Relaxed structures from a DFT study of Sn on Ge's site next to interstitial H in SiGe (F-43m); an ordered alloy

They can include metastable forms, forms that only their symmetry keeps from distorting, and reference structures, such as a clean host or a free molecule. Many lattices were held, and may come from another functional. Learned potentials proposed many of the starting structures, and made any amorphous part.

A supercell with the defect (107 Ge, 1 H, 108 Si and 1 Sn atoms, charge -1), relaxed in r2SCAN:
217
Lattice="-0.0001 0 -16.6403 16.6402 0 0.0001 0 -16.6402 0" pbc="T T T"
Ge 8.321 -8.322 -16.638
Ge 13.869 -8.323 -16.637
Ge 0.003 -5.549 -16.638
Ge 0.002 -0.001 -16.638
H 0.122 -8.443 -16.517
Si 1.045 -9.365 -15.595
Si 1.387 -15.251 -15.253
Si 6.938 -15.258 -15.252
Si 12.474 -15.258 -15.255
Si 4.19 -12.51 -15.295
Si 9.707 -12.481 -15.255
Si 6.931 -9.707 -15.253
Si 12.478 -9.705 -15.255
Si 9.709 -6.932 -15.254
Si 1.385 -4.158 -15.255
Si 6.938 -4.154 -15.255
Si 12.471 -4.151 -15.25
Si 4.161 -1.387 -15.255
Si 9.706 -1.386 -15.254
Si 15.252 -1.389 -15.254
Si 15.246 -12.505 -15.247
Si 4.185 -6.926 -15.247
Si 15.237 -6.917 -15.244
Sn 2.618 -10.937 -14.023
Ge 5.551 -13.871 -13.875
Ge 11.094 -13.867 -13.865
Ge 16.626 -13.89 -13.851
Ge 8.321 -11.093 -13.867
Ge 13.871 -11.093 -13.868
Ge 5.57 -8.306 -13.851
Ge 11.096 -8.32 -13.863
Ge 2.772 -5.551 -13.868
Ge 8.328 -5.54 -13.866
Ge 13.854 -5.534 -13.872
Ge 0 -2.775 -13.863
Ge 5.547 -2.774 -13.865
Ge 11.089 -2.769 -13.868
Ge 2.773 -0.001 -13.867
Ge 8.323 -0.003 -13.869
Ge 13.86 -0.008 -13.866
Ge 16.586 -8.266 -13.795
Si 9.704 -15.252 -12.481
Si 15.24 -15.27 -12.478
Si 4.157 -15.247 -12.484
Si 1.345 -12.51 -12.45
Si 6.927 -12.477 -12.484
Si 12.482 -12.479 -12.481
Si 4.19 -9.665 -12.45
Si 9.707 -9.706 -12.479
Si 15.246 -9.714 -12.455
Si 1.393 -6.926 -12.455
Si 6.949 -6.92 -12.478
Si 12.48 -6.927 -12.48
Si 4.159 -4.162 -12.481
Si 9.709 -4.154 -12.48
Si 15.247 -4.16 -12.48
Si 1.386 -1.387 -12.479
Si 6.932 -1.384 -12.481
Si 12.474 -1.389 -12.48
Ge 5.544 -16.637 -11.096
Ge 2.765 -13.871 -11.089
Ge 8.316 -13.864 -11.096
Ge 13.865 -13.87 -11.091
Ge 5.551 -11.085 -11.089
Ge 11.094 -11.095 -11.093
Ge 16.626 -11.11 -11.07
Ge 2.789 -8.306 -11.07
Ge 8.323 -8.319 -11.089
Ge 13.859 -8.322 -11.087
Ge 0.001 -5.539 -11.087
Ge 5.55 -5.545 -11.091
Ge 11.093 -5.546 -11.091
Ge 2.775 -2.774 -11.093
Ge 8.319 -2.77 -11.093
Ge 13.866 -2.772 -11.091
Ge -0.001 -0.003 -11.089
Ge 11.09 0.001 -11.093
Si 1.388 -15.258 -9.702
Si 6.931 -15.251 -9.71
Si 12.477 -15.254 -9.706
Si 4.157 -12.477 -9.713
Si 9.704 -12.479 -9.708
Si 15.24 -12.483 -9.691
Si 1.387 -9.707 -9.709
Si 6.938 -9.708 -9.702
Si 12.474 -9.705 -9.702
Si 4.162 -6.92 -9.691
Si 9.707 -6.932 -9.705
Si 15.254 -6.934 -9.707
Si 1.385 -4.154 -9.702
Si 6.934 -4.157 -9.706
Si 12.48 -4.16 -9.706
Si 4.159 -1.384 -9.708
Si 9.705 -1.385 -9.707
Si 15.252 -1.387 -9.705
Ge 8.318 -16.638 -8.322
Ge -0.001 -13.871 -8.317
Ge 5.544 -13.864 -8.324
Ge 11.09 -13.867 -8.321
Ge 2.773 -11.093 -8.319
Ge 8.323 -11.091 -8.317
Ge 13.86 -11.094 -8.312
Ge 0.002 -8.322 -8.319
Ge 5.551 -8.319 -8.317
Ge 11.091 -8.319 -8.316
Ge 2.774 -5.54 -8.312
Ge 8.321 -5.545 -8.319
Ge 13.868 -5.547 -8.319
Ge -0.001 -2.772 -8.316
Ge 5.547 -2.77 -8.321
Ge 11.093 -2.773 -8.319
Ge 2.771 -0.003 -8.317
Ge 13.865 -0.001 -8.319
Si 4.159 -15.252 -6.936
Si 9.705 -15.254 -6.935
Si 15.252 -15.256 -6.933
Si 1.386 -12.481 -6.933
Si 6.932 -12.479 -6.936
Si 12.474 -12.48 -6.931
Si 4.161 -9.706 -6.933
Si 9.706 -9.706 -6.934
Si 15.252 -9.707 -6.931
Si 1.387 -6.932 -6.931
Si 6.936 -6.932 -6.933
Si 12.481 -6.934 -6.932
Si 4.16 -4.154 -6.931
Si 9.708 -4.16 -6.932
Si 15.254 -4.161 -6.932
Si 1.386 -1.386 -6.934
Si 6.934 -1.385 -6.935
Si 12.48 -1.388 -6.932
Ge 11.089 -11.092 -5.551
Ge 2.772 -2.769 -5.551
Ge 2.775 -13.867 -5.546
Ge 8.319 -13.867 -5.55
Ge 13.866 -13.869 -5.548
Ge 0 -11.097 -5.545
Ge 5.547 -11.095 -5.546
Ge 2.777 -8.32 -5.545
Ge 8.324 -8.32 -5.548
Ge 13.866 -8.32 -5.543
Ge 0 -5.545 -5.543
Ge 5.549 -5.546 -5.548
Ge 11.096 -5.547 -5.544
Ge 8.321 -2.773 -5.547
Ge 13.868 -2.776 -5.544
Ge -0.001 -0.004 -5.549
Ge 5.547 0.001 -5.55
Ge 11.093 -0.001 -5.547
Si 1.385 -15.258 -4.167
Si 6.934 -15.254 -4.163
Si 12.48 -15.254 -4.16
Si 4.159 -12.479 -4.158
Si 9.709 -12.48 -4.166
Si 15.247 -12.48 -4.16
Si 1.385 -9.705 -4.162
Si 6.938 -9.705 -4.167
Si 12.471 -9.71 -4.169
Si 4.16 -6.927 -4.16
Si 9.708 -6.934 -4.159
Si 15.257 -6.937 -4.159
Si 1.39 -4.15 -4.17
Si 6.934 -4.16 -4.16
Si 12.483 -4.163 -4.157
Si 4.16 -1.389 -4.166
Si 9.708 -1.388 -4.16
Si 15.254 -1.388 -4.159
Ge 0.001 -13.873 -2.781
Ge 5.55 -13.87 -2.775
Ge 11.092 -13.869 -2.774
Ge 2.772 -11.093 -2.769
Ge 8.328 -11.094 -2.781
Ge 13.854 -11.088 -2.786
Ge 0.003 -8.323 -2.771
Ge 5.553 -8.322 -2.781
Ge 11.097 -8.32 -2.775
Ge 13.87 -5.55 -2.77
Ge 2.768 -5.534 -2.786
Ge 8.322 -5.547 -2.773
Ge 0 -2.777 -2.775
Ge 5.549 -2.772 -2.774
Ge 11.096 -2.776 -2.773
Ge 2.774 -0.008 -2.781
Ge 8.321 -0.001 -2.775
Ge 13.868 -0.002 -2.773
Si 4.162 -15.27 -1.4
Si 9.707 -15.256 -1.388
Si 15.254 -15.254 -1.386
Si 1.393 -12.506 -1.394
Si 6.95 -12.483 -1.4
Si 12.48 -12.48 -1.393
Si 4.185 -9.714 -1.394
Si 9.709 -9.707 -1.388
Si 15.237 -9.716 -1.403
Si 1.396 -6.917 -1.403
Si 6.934 -6.934 -1.386
Si 12.481 -6.937 -1.383
Si 4.16 -4.16 -1.393
Si 9.708 -4.161 -1.386
Si 15.257 -4.161 -1.383
Si 1.387 -1.389 -1.388
Si 6.936 -1.387 -1.388
Si 12.481 -1.388 -1.386
Ge 16.586 -11.165 -0.054
Ge 2.845 -8.266 -0.055
Ge 2.789 -13.89 -0.014
Ge 8.323 -13.871 -0.001
Ge 13.859 -13.873 0.002
Ge 5.57 -11.109 -0.014
Ge 11.096 -11.097 0
Ge 5.553 -5.539 0.002
Ge 11.097 -5.545 0
Ge 2.777 -2.776 0
Ge 8.324 -2.772 -0.001
Ge 13.866 -2.777 0
Ge 5.551 -0.003 -0.001
Ge 11.092 -0.004 -0.001
